Relaxed structures from a DFT study of SiF2CH3 adsorbed on Si-terminated NiSi2(111)

They can include metastable forms and reference structures, such as a clean host or a free molecule. Learned potentials proposed many of the starting structures, and made any amorphous part.

A slab (CF2H3Ni36Si73), relaxed in rev-vdW-DF2 with the first 54 atoms held:
115
Lattice="11.5344 0 0 -5.7672 9.9891 0 0 0 27.5" pbc="T T F"
Si 0 2.22 6
Si 3.845 2.22 6
Si 7.69 2.22 6
Si -1.922 5.55 6
Si 1.922 5.55 6
Si 5.767 5.55 6
Si -3.845 8.879 6
Si 0 8.879 6
Si 3.845 8.879 6
Ni 1.922 1.11 6.785
Ni 5.767 1.11 6.785
Ni 9.612 1.11 6.785
Ni 0 4.44 6.785
Ni 3.845 4.44 6.785
Ni 7.69 4.44 6.785
Ni -1.922 7.769 6.785
Ni 1.922 7.769 6.785
Ni 5.767 7.769 6.785
Si 0 0 7.57
Si 3.845 0 7.57
Si 7.69 0 7.57
Si -1.922 3.33 7.57
Si 1.922 3.33 7.57
Si 5.767 3.33 7.57
Si -3.845 6.659 7.57
Si 0 6.659 7.57
Si 3.845 6.659 7.57
Si 1.922 1.11 9.139
Si 5.767 1.11 9.139
Si 9.612 1.11 9.139
Si 0 4.44 9.139
Si 3.845 4.44 9.139
Si 7.69 4.44 9.139
Si -1.922 7.769 9.139
Si 1.922 7.769 9.139
Si 5.767 7.769 9.139
Ni 0 0 9.924
Ni 3.845 0 9.924
Ni 7.69 0 9.924
Ni -1.922 3.33 9.924
Ni 1.922 3.33 9.924
Ni 5.767 3.33 9.924
Ni -3.845 6.659 9.924
Ni 0 6.659 9.924
Ni 3.845 6.659 9.924
Si 0 2.22 10.709
Si 3.845 2.22 10.709
Si 7.69 2.22 10.709
Si -1.922 5.55 10.709
Si 1.922 5.55 10.709
Si 5.767 5.55 10.709
Si -3.845 8.879 10.709
Si 0 8.879 10.709
Si 3.845 8.879 10.709
Si -1.891 3.31 12.274
Si 1.956 3.31 12.262
Si 5.802 3.31 12.274
Si -3.812 6.641 12.276
Si 0.033 6.642 12.274
Si 3.878 6.642 12.274
Si -5.736 9.97 12.274
Si -1.888 9.969 12.274
Si 1.956 9.97 12.277
Ni 0.042 2.204 13.056
Ni 3.875 2.203 13.056
Ni 7.725 2.197 13.071
Ni -1.883 5.527 13.06
Ni 1.957 5.521 13.053
Ni 5.798 5.527 13.061
Ni -3.81 8.864 13.061
Ni 0.037 8.86 13.07
Ni 3.88 8.86 13.069
Si 5.798 1.092 13.835
Si 9.657 1.091 13.836
Si 1.961 7.739 13.832
Si 1.96 1.089 13.855
Si 0.039 4.418 13.854
Si 3.881 4.418 13.853
Si 7.728 4.423 13.853
Si -1.889 7.745 13.853
Si 5.809 7.745 13.852
Si 0.057 2.189 15.434
Si 3.897 2.189 15.434
Si -1.863 5.517 15.445
Si 1.978 5.514 15.43
Si 5.819 5.516 15.444
Si -3.789 8.852 15.445
Si 7.746 2.196 15.466
Si 0.05 8.844 15.465
Si 3.906 8.844 15.463
Ni 5.809 1.087 16.123
Ni 9.681 1.086 16.125
Ni 1.978 7.718 16.116
Ni 1.978 1.08 16.164
Ni 0.058 4.407 16.162
Ni 3.897 4.407 16.162
Ni 7.746 4.418 16.162
Ni -1.874 7.734 16.162
Ni 5.83 7.734 16.16
Si -1.865 3.291 16.892
Si 1.977 3.299 16.868
Si 5.818 3.291 16.891
Si -3.79 6.63 16.879
Si 0.065 6.633 16.895
Si 3.889 6.632 16.893
Si -5.721 9.963 16.895
Si -1.86 9.964 16.897
Si 1.978 9.955 16.871
Si 1.962 9.883 19.219
F 0.677 9.024 19.679
F 3.248 9.033 19.692
H 6.822 2.098 19.86
H 8.605 2.113 19.854
C 7.719 1.517 20.116
H 7.725 1.339 21.202

A slab (CF2H3Ni36Si73), relaxed in rev-vdW-DF2 with the first 54 atoms held:
115
Lattice="11.5344 0 0 -5.7672 9.9891 0 0 0 27.5" pbc="T T F"
Si 0 2.22 6
Si 3.845 2.22 6
Si 7.69 2.22 6
Si -1.922 5.55 6
Si 1.922 5.55 6
Si 5.767 5.55 6
Si -3.845 8.879 6
Si 0 8.879 6
Si 3.845 8.879 6
Ni 1.922 1.11 6.785
Ni 5.767 1.11 6.785
Ni 9.612 1.11 6.785
Ni 0 4.44 6.785
Ni 3.845 4.44 6.785
Ni 7.69 4.44 6.785
Ni -1.922 7.769 6.785
Ni 1.922 7.769 6.785
Ni 5.767 7.769 6.785
Si 0 0 7.57
Si 3.845 0 7.57
Si 7.69 0 7.57
Si -1.922 3.33 7.57
Si 1.922 3.33 7.57
Si 5.767 3.33 7.57
Si -3.845 6.659 7.57
Si 0 6.659 7.57
Si 3.845 6.659 7.57
Si 1.922 1.11 9.139
Si 5.767 1.11 9.139
Si 9.612 1.11 9.139
Si 0 4.44 9.139
Si 3.845 4.44 9.139
Si 7.69 4.44 9.139
Si -1.922 7.769 9.139
Si 1.922 7.769 9.139
Si 5.767 7.769 9.139
Ni 0 0 9.924
Ni 3.845 0 9.924
Ni 7.69 0 9.924
Ni -1.922 3.33 9.924
Ni 1.922 3.33 9.924
Ni 5.767 3.33 9.924
Ni -3.845 6.659 9.924
Ni 0 6.659 9.924
Ni 3.845 6.659 9.924
Si 0 2.22 10.709
Si 3.845 2.22 10.709
Si 7.69 2.22 10.709
Si -1.922 5.55 10.709
Si 1.922 5.55 10.709
Si 5.767 5.55 10.709
Si -3.845 8.879 10.709
Si 0 8.879 10.709
Si 3.845 8.879 10.709
Si -1.889 3.31 12.276
Si 1.956 3.312 12.274
Si 5.8 3.312 12.274
Si -3.813 6.639 12.274
Si 0.035 6.638 12.274
Si 3.879 6.64 12.277
Si -5.735 9.969 12.274
Si -1.89 9.97 12.262
Si 1.958 9.969 12.274
Ni 0.04 2.197 13.06
Ni 3.88 2.192 13.056
Ni 7.721 2.197 13.061
Ni -1.887 5.534 13.061
Ni 1.96 5.529 13.07
Ni 5.802 5.529 13.071
Ni -3.803 8.862 13.056
Ni 0.029 8.862 13.053
Ni 3.881 8.857 13.07
Si 3.883 4.409 13.836
Si 1.953 7.751 13.831
Si 5.812 7.751 13.836
Si 1.961 1.088 13.855
Si 5.804 1.086 13.853
Si 9.651 1.093 13.853
Si 0.034 4.415 13.853
Si 7.733 4.415 13.852
Si -1.884 7.749 13.853
Si 0.06 2.186 15.445
Si 3.9 2.186 15.434
Si 7.742 2.184 15.445
Si -1.865 5.522 15.445
Si -3.788 8.848 15.434
Si 0.052 8.849 15.43
Si 1.974 5.513 15.465
Si 5.831 5.513 15.464
Si 3.902 8.853 15.465
Ni 3.902 4.391 16.125
Ni 1.961 7.747 16.115
Ni 5.838 7.744 16.124
Ni 1.98 1.077 16.164
Ni 5.821 1.075 16.162
Ni 9.669 1.085 16.162
Ni 0.05 4.403 16.162
Ni 7.755 4.402 16.16
Ni -1.866 7.74 16.162
Si -1.866 3.297 16.879
Si 1.987 3.303 16.897
Si 5.815 3.299 16.89
Si -3.794 6.634 16.89
Si 0.063 6.635 16.895
Si 3.899 6.628 16.87
Si -5.712 9.947 16.897
Si 1.975 9.947 16.895
Si -1.867 9.957 16.868
Si 3.819 6.673 19.218
F 2.431 5.995 19.68
F 3.729 8.215 19.681
H 5.275 4.788 19.866
H 6.176 6.327 19.864
C 5.217 5.856 20.122
H 5.061 5.949 21.208

A slab (CF2H3Ni36Si73), relaxed in rev-vdW-DF2 with the first 54 atoms held:
115
Lattice="11.5344 0 0 -5.7672 9.9891 0 0 0 27.5" pbc="T T F"
Si 0 2.22 6
Si 3.845 2.22 6
Si 7.69 2.22 6
Si -1.922 5.55 6
Si 1.922 5.55 6
Si 5.767 5.55 6
Si -3.845 8.879 6
Si 0 8.879 6
Si 3.845 8.879 6
Ni 1.922 1.11 6.785
Ni 5.767 1.11 6.785
Ni 9.612 1.11 6.785
Ni 0 4.44 6.785
Ni 3.845 4.44 6.785
Ni 7.69 4.44 6.785
Ni -1.922 7.769 6.785
Ni 1.922 7.769 6.785
Ni 5.767 7.769 6.785
Si 0 0 7.57
Si 3.845 0 7.57
Si 7.69 0 7.57
Si -1.922 3.33 7.57
Si 1.922 3.33 7.57
Si 5.767 3.33 7.57
Si -3.845 6.659 7.57
Si 0 6.659 7.57
Si 3.845 6.659 7.57
Si 1.922 1.11 9.139
Si 5.767 1.11 9.139
Si 9.612 1.11 9.139
Si 0 4.44 9.139
Si 3.845 4.44 9.139
Si 7.69 4.44 9.139
Si -1.922 7.769 9.139
Si 1.922 7.769 9.139
Si 5.767 7.769 9.139
Ni 0 0 9.924
Ni 3.845 0 9.924
Ni 7.69 0 9.924
Ni -1.922 3.33 9.924
Ni 1.922 3.33 9.924
Ni 5.767 3.33 9.924
Ni -3.845 6.659 9.924
Ni 0 6.659 9.924
Ni 3.845 6.659 9.924
Si 0 2.22 10.709
Si 3.845 2.22 10.709
Si 7.69 2.22 10.709
Si -1.922 5.55 10.709
Si 1.922 5.55 10.709
Si 5.767 5.55 10.709
Si -3.845 8.879 10.709
Si 0 8.879 10.709
Si 3.845 8.879 10.709
Si -1.889 3.312 12.274
Si 1.956 3.311 12.276
Si 5.801 3.312 12.274
Si -3.81 6.64 12.277
Si 0.032 6.64 12.274
Si 3.88 6.639 12.274
Si -5.732 9.97 12.274
Si -1.89 9.969 12.274
Si 1.956 9.971 12.262
Ni 0.032 2.197 13.061
Ni 3.885 2.197 13.06
Ni 7.725 2.192 13.057
Ni -1.887 5.529 13.071
Ni 1.958 5.534 13.061
Ni 5.805 5.529 13.07
Ni -3.808 8.857 13.07
Ni 0.043 8.863 13.056
Ni 3.874 8.862 13.053
Si 7.728 4.41 13.837
Si -1.877 7.752 13.836
Si 5.798 7.752 13.831
Si 1.962 1.093 13.853
Si 5.806 1.088 13.855
Si 9.649 1.087 13.853
Si 0.043 4.415 13.852
Si 3.879 4.415 13.853
Si 1.961 7.749 13.853
Si 0.053 2.185 15.444
Si 3.905 2.186 15.445
Si 7.745 2.187 15.434
Si 1.98 5.522 15.445
Si 0.058 8.85 15.434
Si 3.897 8.85 15.43
Si -1.858 5.514 15.464
Si 5.818 5.514 15.465
Si -3.788 8.854 15.465
Ni 7.747 4.393 16.125
Ni -1.851 7.745 16.124
Ni 5.806 7.747 16.116
Ni 1.979 1.086 16.162
Ni 5.825 1.078 16.164
Ni 9.666 1.076 16.162
Ni 0.065 4.403 16.16
Ni 3.895 4.403 16.162
Ni 1.98 7.741 16.162
Si -1.875 3.299 16.891
Si 1.979 3.298 16.879
Si 5.832 3.304 16.897
Si -3.79 6.63 16.871
Si 0.051 6.634 16.889
Si 3.909 6.635 16.895
Si -5.714 9.947 16.895
Si -1.867 9.948 16.896
Si 1.978 9.958 16.868
Si 7.673 6.686 19.219
F 6.311 5.962 19.69
F -4.004 8.227 19.674
H -2.314 4.867 19.849
H -1.496 6.453 19.878
C -2.431 5.926 20.121
H -2.6 5.994 21.206

A slab (CF2H3Ni36Si73), relaxed in rev-vdW-DF2 with the first 54 atoms held:
115
Lattice="11.5344 0 0 -5.7672 9.9891 0 0 0 27.5" pbc="T T F"
Si 0 2.22 6
Si 3.845 2.22 6
Si 7.69 2.22 6
Si -1.922 5.55 6
Si 1.922 5.55 6
Si 5.767 5.55 6
Si -3.845 8.879 6
Si 0 8.879 6
Si 3.845 8.879 6
Ni 1.922 1.11 6.785
Ni 5.767 1.11 6.785
Ni 9.612 1.11 6.785
Ni 0 4.44 6.785
Ni 3.845 4.44 6.785
Ni 7.69 4.44 6.785
Ni -1.922 7.769 6.785
Ni 1.922 7.769 6.785
Ni 5.767 7.769 6.785
Si 0 0 7.57
Si 3.845 0 7.57
Si 7.69 0 7.57
Si -1.922 3.33 7.57
Si 1.922 3.33 7.57
Si 5.767 3.33 7.57
Si -3.845 6.659 7.57
Si 0 6.659 7.57
Si 3.845 6.659 7.57
Si 1.922 1.11 9.139
Si 5.767 1.11 9.139
Si 9.612 1.11 9.139
Si 0 4.44 9.139
Si 3.845 4.44 9.139
Si 7.69 4.44 9.139
Si -1.922 7.769 9.139
Si 1.922 7.769 9.139
Si 5.767 7.769 9.139
Ni 0 0 9.924
Ni 3.845 0 9.924
Ni 7.69 0 9.924
Ni -1.922 3.33 9.924
Ni 1.922 3.33 9.924
Ni 5.767 3.33 9.924
Ni -3.845 6.659 9.924
Ni 0 6.659 9.924
Ni 3.845 6.659 9.924
Si 0 2.22 10.709
Si 3.845 2.22 10.709
Si 7.69 2.22 10.709
Si -1.922 5.55 10.709
Si 1.922 5.55 10.709
Si 5.767 5.55 10.709
Si -3.845 8.879 10.709
Si 0 8.879 10.709
Si 3.845 8.879 10.709
Si -1.887 3.309 12.274
Si 1.956 3.31 12.277
Si 5.799 3.309 12.274
Si -3.811 6.64 12.262
Si 0.035 6.639 12.274
Si 3.876 6.639 12.274
Si -5.734 9.972 12.274
Si -1.89 9.971 12.274
Si 1.956 9.97 12.276
Ni 0.038 2.199 13.071
Ni 3.88 2.199 13.07
Ni 7.725 2.204 13.061
Ni -1.892 5.532 13.056
Ni 1.958 5.527 13.07
Ni 5.81 5.533 13.053
Ni -3.81 8.851 13.056
Ni 0.031 8.856 13.061
Ni 3.885 8.856 13.06
Si 1.962 1.079 13.836
Si 0.032 4.421 13.835
Si 3.891 4.421 13.832
Si 5.81 1.085 13.852
Si 9.646 1.085 13.853
Si 7.727 4.419 13.853
Si -1.885 7.746 13.855
Si 5.806 7.746 13.854
Si 1.96 7.752 13.853
Si 7.745 2.192 15.444
Si -1.869 5.519 15.434
Si 5.826 5.519 15.431
Si -3.789 8.845 15.434
Si 0.052 8.844 15.445
Si 3.903 8.844 15.445
Si 0.049 2.182 15.466
Si 3.906 2.184 15.463
Si 1.979 5.523 15.465
Ni 1.978 1.061 16.125
Ni 0.041 4.415 16.123
Ni 3.917 4.416 16.117
Ni 5.83 1.073 16.16
Ni 9.659 1.072 16.162
Ni 7.745 4.41 16.162
Ni -1.869 7.736 16.164
Ni 1.978 7.744 16.162
Ni 5.825 7.734 16.162
Si -1.863 3.304 16.892
Si 1.981 3.298 16.871
Si 5.813 3.304 16.893
Si -3.791 6.627 16.868
Si 0.054 6.617 16.897
Si 3.901 6.616 16.895
Si -5.705 9.958 16.892
Si -1.876 9.962 16.895
Si 1.976 9.956 16.879
Si 2.041 3.342 19.22
F 3.427 2.662 19.687
F 2.13 4.883 19.684
H 0.581 1.457 19.86
H -0.318 2.997 19.859
C 0.64 2.524 20.118
H 0.794 2.614 21.204

A slab (CF2H3Ni36Si73), relaxed in rev-vdW-DF2 with the first 54 atoms held:
115
Lattice="11.5344 0 0 -5.7672 9.9891 0 0 0 27.5" pbc="T T F"
Si 0 2.22 6
Si 3.845 2.22 6
Si 7.69 2.22 6
Si -1.922 5.55 6
Si 1.922 5.55 6
Si 5.767 5.55 6
Si -3.845 8.879 6
Si 0 8.879 6
Si 3.845 8.879 6
Ni 1.922 1.11 6.785
Ni 5.767 1.11 6.785
Ni 9.612 1.11 6.785
Ni 0 4.44 6.785
Ni 3.845 4.44 6.785
Ni 7.69 4.44 6.785
Ni -1.922 7.769 6.785
Ni 1.922 7.769 6.785
Ni 5.767 7.769 6.785
Si 0 0 7.57
Si 3.845 0 7.57
Si 7.69 0 7.57
Si -1.922 3.33 7.57
Si 1.922 3.33 7.57
Si 5.767 3.33 7.57
Si -3.845 6.659 7.57
Si 0 6.659 7.57
Si 3.845 6.659 7.57
Si 1.922 1.11 9.139
Si 5.767 1.11 9.139
Si 9.612 1.11 9.139
Si 0 4.44 9.139
Si 3.845 4.44 9.139
Si 7.69 4.44 9.139
Si -1.922 7.769 9.139
Si 1.922 7.769 9.139
Si 5.767 7.769 9.139
Ni 0 0 9.924
Ni 3.845 0 9.924
Ni 7.69 0 9.924
Ni -1.922 3.33 9.924
Ni 1.922 3.33 9.924
Ni 5.767 3.33 9.924
Ni -3.845 6.659 9.924
Ni 0 6.659 9.924
Ni 3.845 6.659 9.924
Si 0 2.22 10.709
Si 3.845 2.22 10.709
Si 7.69 2.22 10.709
Si -1.922 5.55 10.709
Si 1.922 5.55 10.709
Si 5.767 5.55 10.709
Si -3.845 8.879 10.709
Si 0 8.879 10.709
Si 3.845 8.879 10.709
Si -1.89 3.312 12.274
Si 1.956 3.311 12.276
Si 5.801 3.313 12.274
Si -3.811 6.64 12.277
Si 0.032 6.639 12.274
Si 3.88 6.639 12.274
Si -5.732 9.969 12.274
Si -1.891 9.969 12.274
Si 1.956 9.97 12.262
Ni 0.031 2.197 13.06
Ni 3.884 2.197 13.06
Ni 7.725 2.192 13.057
Ni -1.888 5.529 13.07
Ni 1.958 5.534 13.061
Ni 5.805 5.529 13.071
Ni -3.809 8.857 13.07
Ni 0.043 8.863 13.053
Ni 3.875 8.862 13.056
Si 7.729 4.41 13.837
Si -1.876 7.751 13.832
Si 5.799 7.751 13.835
Si 1.96 1.093 13.853
Si 5.806 1.087 13.854
Si 9.649 1.087 13.855
Si 0.042 4.415 13.852
Si 3.878 4.415 13.853
Si 1.96 7.749 13.853
Si 0.052 2.185 15.445
Si 3.903 2.185 15.445
Si 7.745 2.186 15.434
Si 1.977 5.522 15.444
Si 0.059 8.849 15.43
Si 3.898 8.849 15.434
Si -1.861 5.514 15.463
Si 5.816 5.513 15.466
Si -3.789 8.853 15.465
Ni 7.745 4.392 16.125
Ni -1.85 7.746 16.116
Ni 5.808 7.745 16.123
Ni 1.978 1.085 16.162
Ni 5.825 1.076 16.162
Ni 9.666 1.077 16.164
Ni 0.063 4.403 16.16
Ni 3.892 4.402 16.162
Ni 1.977 7.74 16.162
Si -1.876 3.303 16.895
Si 1.976 3.297 16.879
Si 5.83 3.299 16.892
Si -3.787 6.629 16.871
Si 0.046 6.634 16.893
Si 3.903 6.635 16.892
Si -5.713 9.947 16.897
Si -1.867 9.946 16.895
Si 1.977 9.957 16.868
Si -3.73 6.683 19.219
F -2.348 6.002 19.692
F -3.638 8.227 19.676
H 6.332 4.809 19.864
H 5.443 6.356 19.858
C 6.398 5.877 20.119
H 6.552 5.968 21.205
